Relaxed crystal structures

Th2Co2AlC (Immm), relaxed in r2SCAN:
{"group": "Immm", "cell": {"a": 4.202, "b": 6.08, "c": 8.6}, "sites": [["Th", "4i", 0, 0, 0.3104], ["Co", "4g", 0, 0.2019, 0], ["Al", "2b", 0, 0.5, 0.5], ["C", "2d", 0.5, 0, 0.5]]}

Th2Co15Al2 (R-3m), relaxed in r2SCAN:
{"group": "R-3m", "cell": {"a": 8.365, "c": 12.438}, "sites": [["Th", "6c", 0, 0, 0.3533], ["Al", "6c", 0, 0, 0.1034], ["Co", "9d", 0.5, 0, 0.5], ["Co", "18f", 0.2813, 0, 0], ["Co", "18h", 0.4997, 0.5003, 0.1506]]}

Co8Al (R-3), relaxed in r2SCAN:
{"group": "R-3", "cell": {"a": 6.904, "c": 7.329}, "sites": [["Al", "3a", 0, 0, 0], ["Co", "6c", 0, 0, 0.336], ["Co", "18f", 0.3394, 0.0024, 0.1124]]}
